Relaxed structures from a DFT study of these cases:
- a Ga vacancy with added H near the interface of amorphous SiO2 on amorphous InGaZnO4 (model 2)
- a Ga vacancy near the interface of amorphous SiO2 on amorphous InGaZnO4 (model 2)

They can include metastable forms and reference structures, such as a clean host or a free molecule. Learned potentials proposed many of the starting structures, and made any amorphous part.

A periodic cell (Ga19HIn20O150Si35Zn20, charge -2), relaxed in HSE06:
245
Lattice="11 0 0 0 11 0 0 0 26.7144" pbc="T T T"
O 6.947 1.407 0.105
In 8.35 5.696 0.094
O 3.512 9.037 0.141
In 10.983 9.025 0.098
Zn 9.015 1.13 0.203
O 7.216 3.902 0.553
Zn 10.7 3.501 0.661
O 6.717 6.873 0.752
O 6.818 9.449 0.916
Zn 5.905 0.132 1
O 9.737 10.536 0.989
Ga 2.534 10.522 1.107
Zn 2.678 7.546 1.252
O 9.759 7.836 1.353
O 9.474 2.362 1.731
O 3.986 6.234 1.719
O 4.229 0.004 1.79
Zn 2.327 2.558 1.78
O 1.445 9.17 1.808
O 1.627 0.843 2.15
O 0.97 4.04 2.076
O 9.059 5.301 2.072
In 8.498 9.226 2.301
Zn 10.711 6.53 2.368
Zn 10.541 0.74 2.453
In 7.906 3.394 2.621
In 5.748 6.62 2.615
O 3.562 3.347 2.945
O 1.519 6.816 2.91
In 2.874 5.248 3.239
O 6.594 1.978 3.363
O 7.488 7.603 3.455
Ga 4.565 10.236 3.465
Ga 1.629 8.568 3.642
O 8.933 10.81 3.556
O 6.767 5.036 3.651
O 3.53 8.737 3.698
O 6.369 10.173 3.729
Ga 8.512 5.932 3.843
In 0.104 3.629 3.921
Zn 4.802 2.379 4.044
O 0.154 1.635 4.209
Zn 1.904 0.811 4.306
O 9.142 4.011 4.385
O 4.465 6.244 4.421
O 10.114 6.649 4.392
O 3.857 0.595 4.484
Ga 7.339 0.661 4.47
O 0.916 9.994 4.613
O 1.594 4.632 5.114
Zn 6.889 8.659 5.101
Zn 10.098 0.116 5.179
Ga 5.749 5.106 5.344
Ga 3.708 7.703 5.449
O 1.782 7.752 5.505
O 4.554 3.646 5.602
O 8.639 1.33 5.672
O 5.047 8.973 5.93
O 6.667 6.682 6.107
O 8.311 9.526 6.088
O 6.175 0.951 6.156
O 2.364 1.801 6.24
Ga 2.792 3.602 6.234
In 0.242 6.322 6.161
O 7.029 4.167 6.422
In 4.319 0.028 6.493
In 9.033 3.213 6.474
Ga 1.095 9.471 6.465
O 0.057 10.99 6.929
O 9.526 5.288 6.972
O 3.941 6.669 7.005
O 2.717 9.81 7.233
Zn 7.829 0.343 7.313
Zn 6.108 2.646 7.313
Ga 7.755 5.759 7.314
O 10.931 3.014 7.383
O 10.875 8.31 7.413
Ga 0.969 1.492 7.461
Zn 5.579 7.668 7.451
Ga 9.05 8.779 7.559
O 2.804 4.18 7.959
O 7.968 2.2 8.144
O 1.057 6.105 8.171
Ga 2.977 6.025 8.405
O 8.268 7.331 8.363
O 4.697 0.267 8.497
Zn 0.133 4.401 8.813
O 8.383 10.044 8.76
O 5.306 2.991 9.042
O 7.14 5.261 9.019
O 1.778 1.473 9.114
O 5.439 8.506 9.079
In 3.613 9.571 9.129
Ga 0.67 7.767 9.241
Zn 2.943 3.096 9.542
O 2.595 7.691 9.578
Ga 8.615 2.608 9.806
O 4.232 5.759 9.785
Ga 8.768 6.036 9.825
O 9.425 4.28 9.917
Ga 5.664 4.607 9.851
O 9.959 1.371 10
O 0.571 9.507 10.031
Zn 9.872 10.435 9.99
O 10.352 7.004 10.232
In 5.069 1.207 10.294
In 7.088 8.763 10.259
Ga 0.631 1.928 10.488
O 1.046 3.729 10.518
O 3.504 10.593 10.967
O 6.159 10.564 11.111
O 7.494 2.075 11.234
O 3.817 2.577 11.184
O 7.973 6.975 11.204
Ga 3.793 7.057 11.186
O 8.782 9.564 11.478
O 5.976 4.675 11.702
O 5.456 7.884 11.805
In 1.607 10.07 11.773
O 0.77 1.011 12.031
Zn 0.535 4.543 12.218
In 7.718 0.208 12.264
O 3.152 5.747 12.279
In 9.846 7.747 12.268
O 2.876 8.384 12.356
Zn 7.175 3.354 12.647
In 4.582 9.676 12.579
In 4.113 3.982 12.667
O 0.166 6.271 12.825
In 6.797 6.369 12.803
O 0.256 9.103 13.274
O 2.14 3.596 13.399
Zn 1.928 6.802 13.425
O 8.222 4.686 13.547
O 5.65 0.053 13.719
O 5.59 2.715 13.655
O 10.463 3.341 13.678
O 8.328 7.487 13.831
O 2.163 10.766 13.842
O 8.658 0.619 13.948
In 0.984 1.801 13.927
H 2.006 4.039 14.251
O 5.409 6.184 14.268
Si 0.988 9.882 14.505
Si 5.412 1.399 14.61
Si 9.324 4.06 14.582
O 10.94 0.045 15.052
O 3.927 1.483 15.227
Si 9.313 10.902 15.206
O 2.093 6.498 15.306
Si 8.124 8.01 15.343
O 4.007 8.26 15.412
O 8.965 9.367 15.431
O 8.464 3.024 15.499
Si 5.245 7.2 15.489
O 6.536 8.19 15.595
O 1.571 2.541 15.731
O 9.945 5.052 15.737
O 1.46 9.021 15.763
O 6.439 1.435 15.867
Si 2.535 7.824 16.031
Si 3.085 2.482 16.184
O 3.885 3.917 16.208
Si 7.865 1.897 16.463
O 8.891 0.661 16.555
O 8.637 7.093 16.556
O 5.03 6.293 16.818
Si 9.433 5.802 17.075
Si 4.616 4.827 17.325
O 2.704 7.772 17.639
O 3.099 1.907 17.69
O 5.949 4.124 17.866
O 7.774 2.376 18.001
O 8.449 4.913 17.995
O 10.576 6.3 18.117
O 0.71 0.809 18.448
Si 7.38 3.843 18.523
O 3.647 4.943 18.612
Si 1.978 1.802 18.812
Si 2.637 8.022 19.206
O 1.359 3.224 19.259
O 9.853 9.814 19.287
Si 10.839 0.08 19.601
O 3.045 9.54 19.574
Si 10.895 6.633 19.669
O 1.164 7.62 19.728
O 2.832 1.164 20.04
O 7.333 3.855 20.14
Si 3.808 5.51 20.112
O 3.654 7.106 20.053
O 9.901 1.161 20.383
O 9.73 7.475 20.447
O 0.159 5.234 20.465
Si 1.262 4.055 20.64
Si 9.293 9.019 20.623
Si 2.544 10.681 20.594
O 5.246 5.277 20.749
O 0.946 10.546 20.672
O 2.671 4.77 20.995
O 7.703 9.069 20.987
Si 6.469 4.456 21.363
Si 9.386 0.617 21.823
O 0.957 2.957 21.796
O 7.769 0.555 21.944
O 9.811 10.007 21.863
O 3.178 10.581 22.049
O 5.844 3.257 22.25
Si 7.245 10.024 22.245
O 7.341 5.456 22.257
O 5.651 9.907 22.318
O 10.041 1.554 22.955
Si 4.417 10.637 23.051
Si 0.463 2.311 23.182
O 4.912 1.114 23.445
O 9.615 4.993 23.425
O 8.794 7.397 23.375
Si 8.248 5.87 23.523
Si 5.31 2.657 23.626
O 7.837 9.72 23.731
O 1.382 1.253 24.017
O 3.949 3.379 24.181
O 0.473 3.504 24.252
O 0.927 6.02 24.298
Si 8.864 8.647 24.402
O 3.931 9.906 24.391
Si 10.768 4.909 24.527
O 6.464 2.861 24.753
O 3.216 7.356 24.787
O 7.539 5.624 24.92
O 10.299 9.142 24.866
Si 2.059 6.389 25.393
Si 4.009 8.647 25.384
O 5.583 8.289 25.483
Si 1.208 1.289 25.649
Si 3.456 3.533 25.712
O 8.159 8.154 25.8
O 2.77 4.979 25.903
O 10.218 4.909 26.067
O 10.787 1.837 26.183
O 2.368 2.391 26.241
O 1.554 10.833 26.248
Si 6.351 2.88 26.374
O 1.318 7.157 26.595
Si 6.748 8.22 26.569
O 4.75 3.166 26.654

A periodic cell (Ga19HIn20O150Si35Zn20, charge +3, net moment 1 μB), relaxed in HSE06:
245
Lattice="11 0 0 0 11 0 0 0 26.7144" pbc="T T T"
In 0.035 9.194 0.002
O 3.469 9.211 0.022
Zn 8.982 1.205 0.211
O 6.909 1.486 0.21
Zn 10.684 3.585 0.535
O 7.156 3.978 0.584
O 6.629 6.925 0.675
Zn 5.755 0.123 0.771
O 6.751 9.503 0.86
Ga 2.502 10.632 1.107
O 9.701 10.588 1.062
Zn 2.7 7.69 1.161
O 9.766 8.123 1.497
O 9.487 2.486 1.732
Zn 2.352 2.632 1.675
O 3.965 6.355 1.655
O 4.191 0.121 1.776
O 1.447 9.256 1.796
O 0.998 4.171 1.908
O 9.105 5.669 1.887
O 1.592 0.949 2.184
Zn 10.817 6.604 2.239
In 8.286 9.473 2.363
Zn 10.532 0.834 2.477
In 7.861 3.466 2.576
In 5.727 6.726 2.556
O 1.54 6.926 2.924
O 3.454 3.389 3.011
In 2.887 5.344 3.131
O 7.434 7.757 3.425
Ga 4.577 10.354 3.434
O 6.606 2.144 3.516
O 6.825 5.162 3.593
Ga 1.669 8.694 3.629
O 8.905 10.983 3.635
In 0.163 3.678 3.699
Ga 8.526 6.138 3.681
O 3.577 8.834 3.684
O 6.387 10.287 3.74
Zn 4.768 2.462 4.035
O 9.216 4.165 4.18
Zn 1.89 0.91 4.313
O 0.123 1.753 4.28
O 10.102 6.833 4.289
O 4.49 6.294 4.376
O 3.851 0.672 4.52
Ga 7.324 0.782 4.547
O 0.919 10.095 4.641
O 1.57 4.704 5.016
Zn 6.911 8.741 5.126
Zn 10.105 0.194 5.214
Ga 5.798 5.177 5.301
Ga 3.757 7.744 5.421
O 1.844 7.891 5.485
O 4.615 3.716 5.628
O 8.63 1.42 5.818
In 0.329 6.43 5.896
O 5.078 9.018 5.949
Ga 2.79 3.721 6.123
O 6.711 6.695 6.109
O 6.18 0.969 6.238
In 9.111 3.373 6.153
O 8.296 9.58 6.205
O 2.287 1.935 6.307
O 7.129 4.171 6.421
In 4.347 0.011 6.481
Ga 1.096 9.545 6.494
O 9.584 5.367 6.856
O 0.04 0.057 6.972
O 4.041 6.703 6.991
Zn 7.892 0.304 7.347
Zn 6.161 2.723 7.279
Ga 7.807 5.801 7.323
O 2.72 9.894 7.282
Ga 0.844 1.613 7.48
O 10.674 3.037 7.544
Zn 5.644 7.719 7.456
O 10.872 8.393 7.493
Ga 9.03 8.778 7.671
O 1.217 6.162 7.795
O 2.871 4.142 7.901
Ga 3.03 5.989 8.32
Zn 10.933 4.752 8.366
O 8.237 7.304 8.418
O 4.458 0.568 8.547
O 7.578 1.86 8.592
Zn 3.406 2.432 8.736
O 8.327 9.999 8.911
O 7.19 5.13 9.024
O 5.467 8.688 9.024
O 1.714 1.623 9.137
Ga 0.583 7.562 9.15
In 3.603 9.583 9.136
O 5.224 3.049 9.169
O 2.481 7.641 9.552
O 10.507 6.141 9.698
O 4.189 5.768 9.834
In 5.974 1.141 9.875
Ga 8.677 5.892 9.941
O 10.052 1.331 10.029
Ga 8.646 2.488 10.007
Ga 5.663 4.662 9.981
Zn 9.703 10.443 10.24
In 6.989 8.797 10.391
O 0.014 8.925 10.443
Ga 0.712 1.862 10.631
O 9.172 4.136 10.592
O 3.282 10.286 11
Ga 3.668 6.931 11.193
O 8.016 7.037 11.228
O 5.99 10.553 11.235
O 7.415 1.943 11.314
O 3.991 2.344 11.575
O 1.013 3.322 11.709
In 1.474 9.712 11.738
O 8.544 9.676 11.702
O 6.006 4.712 11.775
O 5.322 7.776 11.862
O 0.778 0.671 12.047
H 2.428 4.614 11.989
Zn 10.505 4.559 12.014
O 2.924 5.364 12.383
O 2.715 7.989 12.378
In 9.623 8.017 12.395
O 3.618 1.646 12.463
O 10.763 6.338 12.624
In 7.389 0.232 12.678
Zn 6.985 3.322 12.724
In 4.365 9.584 12.694
In 6.753 6.351 12.861
Zn 1.335 6.998 13.386
In 0.766 2.098 13.54
O 0.358 8.936 13.479
O 6.182 1.898 13.718
O 8.007 4.701 13.717
O 10.248 3.429 13.836
O 2.55 10.328 13.776
O 8.983 0.612 13.857
O 8.197 7.536 13.93
O 5.694 10.476 14.075
In 3.46 5.076 14.351
O 5.244 6.255 14.425
O 2.417 3.089 14.518
Si 1.236 9.851 14.548
Si 9.079 4.062 14.774
O 0.262 0.124 14.944
Si 5.672 0.913 14.884
O 2.162 6.499 15.162
Si 9.598 10.947 15.157
O 9.098 9.431 15.396
O 4.208 1.33 15.458
Si 8.191 8.098 15.456
O 8.214 2.99 15.613
O 4.043 8.197 15.745
Si 3.232 2.531 15.824
Si 5.339 7.236 15.759
O 6.603 8.207 15.791
O 9.81 5.012 15.879
O 1.505 8.968 15.865
O 4.1 3.951 16.123
O 6.674 0.936 16.159
Si 2.532 7.763 16.161
O 9.277 0.756 16.501
Si 8.012 1.742 16.609
O 8.758 7.189 16.64
O 2.247 2.176 17.004
O 5.263 6.174 16.979
Si 9.371 5.82 17.221
Si 4.798 4.711 17.455
O 2.513 7.446 17.715
O 5.993 3.797 17.933
O 8.002 2.275 18.126
O 8.301 4.957 18.061
O 10.549 6.218 18.245
O 0.418 0.822 18.285
Si 1.691 1.817 18.478
Si 7.463 3.706 18.625
O 3.666 4.793 18.569
O 1.238 3.187 19.19
O 2.851 1.054 19.32
Si 2.569 7.889 19.276
O 9.81 9.755 19.31
O 3.025 9.416 19.48
Si 10.734 0.078 19.555
Si 10.852 6.57 19.806
O 1.121 7.56 19.878
O 3.631 6.965 20.043
Si 3.794 5.373 20.095
O 7.399 3.728 20.224
Si 2.584 10.757 20.276
O 9.828 1.142 20.381
O 9.683 7.43 20.534
O 0.995 10.672 20.502
Si 1.218 3.954 20.616
O 5.264 5.132 20.628
O 0.131 5.156 20.563
Si 9.271 8.989 20.671
O 2.661 4.617 20.939
O 7.683 9.05 21.024
Si 6.486 4.418 21.366
O 0.969 2.822 21.741
O 3.29 10.945 21.702
Si 9.354 0.599 21.833
O 9.832 10.002 21.871
O 7.74 0.541 21.963
O 7.314 5.543 22.142
Si 7.184 10.025 22.242
O 5.858 3.282 22.318
O 5.592 9.935 22.261
Si 4.344 10.723 22.892
O 10.007 1.542 22.964
Si 0.431 2.289 23.15
O 9.556 5.002 23.348
Si 8.208 5.91 23.424
O 8.819 7.419 23.376
O 4.877 1.123 23.502
Si 5.279 2.667 23.662
O 7.751 9.709 23.742
O 1.355 1.263 24.025
O 3.719 9.876 24.121
O 3.919 3.413 24.201
O 0.448 3.533 24.175
O 0.863 6.07 24.293
Si 10.716 4.931 24.437
Si 8.819 8.676 24.385
O 6.412 2.868 24.817
O 7.411 5.644 24.777
O 3.164 7.383 24.823
O 10.225 9.247 24.865
Si 3.933 8.75 25.254
Si 1.984 6.433 25.395
O 5.532 8.467 25.404
Si 1.148 1.349 25.631
Si 3.403 3.593 25.71
O 8.137 8.133 25.801
O 2.681 5.019 25.922
O 10.124 4.94 25.973
O 10.717 1.884 26.162
O 2.317 2.429 26.25
O 1.454 10.9 26.285
Si 6.278 2.93 26.419
Si 6.683 8.274 26.495
In 8.222 5.712 26.621
O 1.24 7.233 26.608
O 4.677 3.229 26.702

A periodic cell (Ga19HIn20O150Si35Zn20, charge -1, net moment 1 μB), relaxed in HSE06:
245
Lattice="11 0 0 0 11 0 0 0 26.7144" pbc="T T T"
O 6.945 1.434 0.13
In 8.328 5.716 0.1
In 10.969 9.044 0.106
O 3.492 9.086 0.094
Zn 9.007 1.162 0.231
O 7.204 3.927 0.587
Zn 10.694 3.527 0.679
O 6.684 6.893 0.748
O 6.796 9.465 0.929
Zn 5.87 0.139 0.952
O 9.724 10.562 1.02
Ga 2.523 10.541 1.101
Zn 2.674 7.587 1.237
O 9.742 7.869 1.375
O 3.946 6.263 1.73
O 4.216 0.02 1.79
O 9.475 2.397 1.777
Zn 2.335 2.573 1.787
O 1.461 9.177 1.817
O 0.967 4.057 2.106
O 9.03 5.335 2.105
O 1.618 0.86 2.164
In 8.475 9.255 2.314
Zn 10.676 6.562 2.397
Zn 10.528 0.754 2.471
In 7.885 3.42 2.646
In 5.715 6.633 2.614
O 3.543 3.367 2.986
O 1.474 6.836 2.967
In 2.826 5.263 3.23
O 6.58 2.018 3.421
O 7.44 7.633 3.462
Ga 4.542 10.267 3.47
O 8.904 10.831 3.595
O 6.731 5.057 3.683
Ga 1.641 8.589 3.655
O 3.536 8.751 3.727
O 6.333 10.203 3.792
In 0.063 3.62 3.925
Ga 8.456 5.966 3.861
Zn 4.781 2.406 4.094
O 0.14 1.631 4.246
Zn 1.891 0.807 4.28
O 9.118 4.033 4.435
O 4.428 6.25 4.43
O 10.039 6.699 4.437
O 3.831 0.618 4.498
Ga 7.319 0.686 4.5
O 0.908 9.999 4.623
O 1.532 4.641 5.149
Zn 6.831 8.674 5.109
Zn 10.072 0.138 5.206
Ga 5.7 5.131 5.378
Ga 3.7 7.685 5.486
O 1.789 7.779 5.569
O 8.598 1.329 5.745
O 4.515 3.671 5.668
O 5.002 8.97 6.011
In 0.176 6.333 6.141
O 6.662 6.694 6.117
O 8.204 9.562 6.139
O 6.117 1.027 6.204
O 2.38 1.836 6.285
Ga 2.753 3.651 6.262
In 4.288 0.071 6.521
In 8.975 3.219 6.516
O 6.966 4.174 6.482
Ga 1.097 9.466 6.475
O 0.025 10.964 6.945
O 3.989 6.578 7.027
O 9.468 5.252 7.093
Zn 7.722 0.358 7.347
O 2.675 9.953 7.28
Ga 0.978 1.438 7.441
Zn 6.03 2.696 7.406
O 10.875 2.924 7.411
Ga 7.694 5.754 7.354
O 10.79 8.316 7.389
Zn 5.577 7.674 7.481
Ga 8.977 8.794 7.57
O 2.688 4.209 8.028
O 1 6.1 8.076
O 7.89 2.232 8.255
Ga 2.933 6.126 8.447
O 8.205 7.339 8.404
O 4.808 0.231 8.541
Zn 0.479 4.311 8.611
O 8.309 10.053 8.797
O 1.766 1.481 9.121
O 7.051 5.242 9.081
In 3.642 9.531 9.142
O 5.149 3.038 9.172
Ga 0.561 7.767 9.155
O 5.404 8.386 9.176
O 2.43 7.792 9.28
Zn 3.067 2.984 9.492
Ga 8.503 2.575 9.937
Ga 8.692 6.001 9.851
Ga 5.566 4.668 9.998
O 4.06 5.768 9.984
O 0.39 9.473 10.044
Zn 9.756 10.472 10.051
O 9.883 1.389 10.203
O 10.345 6.877 10.218
In 7.092 8.754 10.253
In 5.193 1.122 10.357
O 9.158 4.248 10.438
Ga 0.595 1.947 10.463
O 0.912 3.753 10.459
O 3.515 10.618 10.947
O 7.937 7.005 11.204
O 6.1 10.396 11.22
O 7.265 1.919 11.253
O 3.799 2.451 11.33
O 8.739 9.557 11.537
Ga 3.807 6.834 11.559
In 1.614 9.99 11.626
Zn 10.694 4.633 11.717
H 3.148 1.895 11.777
O 5.889 4.642 11.844
O 1.053 1.074 11.995
O 5.406 7.729 12.133
O 2.838 8.288 12.091
In 9.847 7.803 12.218
In 7.588 0.077 12.458
Zn 7.149 3.281 12.643
O 3.077 5.542 12.66
In 4.444 9.609 12.667
O 10.91 6.135 12.823
In 6.884 6.336 12.858
O 0.306 9.085 13.166
In 4.34 4.183 13.464
O 8.219 4.649 13.497
O 10.486 3.429 13.617
Zn 1.54 6.113 13.725
O 2.461 10.456 13.687
O 8.922 0.671 13.823
In 0.872 1.903 13.833
O 8.406 7.461 13.845
O 5.75 10.95 13.791
O 5.727 2.608 13.857
O 2.776 2.901 14.138
O 5.516 5.879 14.377
Si 1.177 9.763 14.364
Si 9.329 4.098 14.563
Si 5.545 1.252 14.776
O 0.169 10.995 14.895
Si 9.517 10.924 15.105
O 4.006 7.97 15.303
Si 8.174 8.037 15.329
O 8.924 9.46 15.333
O 8.5 3.026 15.449
O 4.111 1.269 15.484
O 1.999 6.283 15.524
Si 5.305 7.018 15.519
O 6.557 8.058 15.525
O 1.51 8.867 15.637
O 1.419 2.552 15.744
O 9.912 5.102 15.718
O 6.689 1.223 15.929
Si 3.107 2.526 15.863
Si 2.545 7.672 16.031
O 4.021 3.929 16.052
O 9.234 0.743 16.459
Si 8.071 1.862 16.464
O 8.752 7.215 16.578
O 5.16 6.191 16.897
Si 9.427 5.845 17.085
Si 4.688 4.701 17.322
O 2.941 2.14 17.468
O 2.796 7.814 17.613
O 5.97 3.902 17.859
O 8.352 4.982 17.924
O 7.999 2.377 17.989
O 10.577 6.24 18.151
O 0.695 0.857 18.362
Si 7.436 3.796 18.511
O 3.679 4.842 18.568
Si 1.967 1.87 18.677
Si 2.702 8.006 19.193
O 1.318 3.228 19.27
O 9.902 9.844 19.264
Si 10.875 0.131 19.555
O 3.123 9.506 19.601
Si 10.937 6.63 19.685
O 1.217 7.604 19.675
O 2.927 1.166 19.787
O 3.71 7.041 19.989
O 7.4 3.82 20.128
Si 3.849 5.445 20.061
O 9.936 1.194 20.359
O 9.791 7.508 20.445
O 0.201 5.253 20.514
Si 2.623 10.751 20.492
Si 9.35 9.052 20.607
O 1.023 10.629 20.595
Si 1.285 4.049 20.653
O 5.295 5.207 20.676
O 2.717 4.737 20.966
O 7.758 9.09 20.968
Si 6.51 4.418 21.347
Si 9.424 0.64 21.798
O 1.009 2.961 21.822
O 9.878 10.04 21.837
O 7.807 0.568 21.913
O 3.259 10.788 21.954
O 7.347 5.441 22.249
Si 7.275 10.042 22.218
O 5.874 3.235 22.253
O 5.678 9.93 22.278
O 10.056 1.579 22.941
Si 4.448 10.672 23.009
Si 0.475 2.324 23.195
O 9.601 4.99 23.445
O 8.783 7.397 23.381
O 4.993 1.098 23.525
Si 8.236 5.871 23.527
Si 5.343 2.659 23.645
O 7.86 9.736 23.706
O 1.375 1.262 24.044
O 3.962 3.364 24.187
O 0.466 3.512 24.273
O 0.91 6.028 24.316
O 3.88 9.869 24.277
Si 8.857 8.653 24.401
Si 10.754 4.915 24.544
O 6.484 2.908 24.777
O 3.214 7.346 24.795
O 7.52 5.641 24.925
O 10.292 9.139 24.878
Si 3.989 8.669 25.341
Si 2.051 6.39 25.402
O 5.571 8.347 25.472
Si 1.19 1.308 25.67
Si 3.455 3.532 25.713
O 8.14 8.179 25.803
O 2.761 4.975 25.903
O 10.199 4.923 26.088
O 10.774 1.864 26.215
O 2.366 2.394 26.262
O 1.513 10.847 26.269
Si 6.348 2.907 26.394
O 1.312 7.162 26.608
Si 6.726 8.243 26.567
O 4.744 3.176 26.669
